Relaxed crystal structures

Mg2Co3O8 (P-1), relaxed in r2SCAN+U:
{"group": "P-1", "cell": {"a": 4.754, "b": 5.598, "c": 5.74, "alpha": 61.21, "beta": 72.44, "gamma": 89.68}, "sites": [["Mg", "2i", 0.16, 0.7207, 0.5519], ["Co", "1a", 0, 0, 0], ["Co", "2i", 0.4957, 0.2587, 0.9977], ["O", "2i", 0.0978, 0.6643, 0.22], ["O", "2i", 0.1012, 0.116, 0.2227], ["O", "2i", 0.4144, 0.1003, 0.79], ["O", "2i", 0.4349, 0.5967, 0.7882]]}

MgCoMnO4 (Imma), relaxed in r2SCAN+U:
{"group": "Imma", "cell": {"a": 5.816, "b": 5.808, "c": 8.644}, "sites": [["Mg", "4e", 0, 0.25, 0.36], ["Mn", "4a", 0, 0, 0], ["Co", "4d", 0.25, 0.25, 0.75], ["O", "8h", 0, 0.9885, 0.2185], ["O", "8i", 0.2214, 0.25, 1.0015]]}

CoMn2O4 (I41/a), relaxed in r2SCAN+U:
{"group": "I4_1/a", "origin": 2, "cell": {"a": 6.064, "c": 8.205}, "sites": [["Co", "4a", 0, 0.25, 0.125], ["Mn", "8d", 0, 0, 0.5], ["O", "16f", 0.0304, 0.9842, 0.2658]]}

CoVO3 (P-1), relaxed in r2SCAN+U:
{"group": "P-1", "cell": {"a": 4.921, "b": 5.04, "c": 5.415, "alpha": 62.44, "beta": 89.77, "gamma": 61.57}, "sites": [["Co", "2i", 0.15, 0.2126, 0.4295], ["V", "2i", 0.3553, 0.7841, 0.0525], ["O", "2i", 0.0739, 0.711, 0.2341], ["O", "2i", 0.2696, 0.6685, 0.7651], ["O", "2i", 0.4648, 0.9857, 0.2386]]}

CoMn2O4 (Cm), relaxed in r2SCAN+U:
{"group": "Cm", "cell": {"a": 10.188, "b": 6.024, "c": 6.061, "beta": 125.64}, "sites": [["Co", "2a", 0, 0, 0], ["Mn", "2a", 0.0009, 0, 0.5002], ["Mn", "4b", 0.2493, 0.2501, 0.0006], ["Co", "2a", 0.3755, 0, 0.6049], ["Mn", "2a", 0.6231, 0, 0.3956], ["O", "2a", 0.2471, 0, 0.2002], ["O", "2a", 0.2334, 0, 0.7213], ["O", "4b", 0.0141, 0.2243, 0.7434], ["O", "2a", 0.7544, 0, 0.8049], ["O", "2a", 0.7713, 0, 0.28], ["O", "4b", 0.9851, 0.2206, 0.2538]]}

CoMn2O4 (Cmcm), relaxed in r2SCAN+U:
{"group": "Cmcm", "cell": {"a": 2.937, "b": 9.747, "c": 9.526}, "sites": [["Co", "4c", 0, 0.3848, 0.25], ["Mn", "8f", 0, 0.1322, 0.0714], ["O", "4c", 0, 0.0415, 0.25], ["O", "4b", 0, 0.5, 0], ["O", "8f", 0, 0.2205, 0.6124]]}
